Relaxed structures: Im-3m Mo(111) on P63mc MgTe(10-10)

2 cells of Mo(111) on 1 of MgTe(10-10), with [10-1] along [1-210]; the film is strained by +2.3% and −3.6% in the plane and +0.6% along its normal. The learned potential PET-MAD placed the film on the substrate, for up to three pairs of terminations. DFT then relaxed up to 6 Å on each side of the interface, with the rest of the substrate held and the rest of the film rigid, and the same atoms of each slab alone.

The interface (Mg10Mo26Te10), relaxed in r2SCAN+rVV10:
46
Lattice="4.5544 0 0 0 7.4361 0 0 0 43.2" pbc="T T F"
Te 4.552 4.424 7.122
Mg 0.001 6.939 7.981
Mg 2.276 3.749 8.544
Te 2.28 0.881 8.679
Te 2.277 4.636 11.249
Mg 2.276 7.42 11.34
Te 0 0.947 12.594
Mg 0 3.738 12.594
Mg 0 0.02 15.223
Te 0 4.665 15.223
Te 2.277 0.947 16.538
Mg 2.277 3.738 16.538
Mg 2.277 0.02 19.167
Te 2.277 4.665 19.167
Mg 0 3.585 20.317
Te 0 0.856 20.574
Te 4.547 4.959 22.767
Mg 4.55 0.242 23.473
Te 2.275 2.154 23.706
Mg 2.269 5.216 24.377
Mo 4.545 3.71 25.478
Mo 2.269 0.223 25.661
Mo 4.546 6.377 26.312
Mo 2.268 2.708 26.452
Mo 4.546 1.382 27.316
Mo 2.269 5.111 27.264
Mo 4.545 3.885 28.146
Mo 2.269 0.171 28.173
Mo 2.269 2.648 29.142
Mo 4.546 6.347 29.067
Mo 4.546 1.392 30.008
Mo 2.269 5.117 30.007
Mo 2.268 0.157 30.915
Mo 4.546 3.875 30.915
Mo 2.269 2.638 31.872
Mo 4.546 6.356 31.872
Mo 4.546 1.39 32.766
Mo 2.269 5.108 32.766
Mo 2.27 0.158 33.668
Mo 4.547 3.876 33.668
Mo 2.269 2.638 34.669
Mo 4.546 6.356 34.669
Mo 4.545 1.383 35.41
Mo 2.268 5.101 35.41
Mo 2.27 0.14 36.131
Mo 4.547 3.858 36.131

The strained slab of Im-3m Mo(111) alone (Mo26), relaxed in r2SCAN+rVV10:
26
Lattice="4.5544 0 0 0 7.4361 0 0 0 24" pbc="T T F"
Mo 2.266 0.115 6.782
Mo 4.543 3.833 6.782
Mo 2.266 2.593 7.512
Mo 4.543 6.311 7.512
Mo 4.543 1.327 8.233
Mo 2.266 5.045 8.233
Mo 2.266 0.112 9.253
Mo 4.543 3.83 9.253
Mo 2.266 2.598 10.136
Mo 4.543 6.317 10.136
Mo 4.543 1.348 11.087
Mo 2.266 5.066 11.087
Mo 2.266 0.115 11.99
Mo 4.543 3.833 11.99
Mo 2.266 2.596 12.948
Mo 4.543 6.314 12.948
Mo 4.544 1.348 13.841
Mo 2.267 5.066 13.841
Mo 2.268 0.117 14.743
Mo 4.545 3.835 14.743
Mo 2.266 2.596 15.745
Mo 4.543 6.315 15.745
Mo 4.542 1.341 16.485
Mo 2.265 5.059 16.485
Mo 2.267 0.098 17.206
Mo 4.545 3.816 17.206
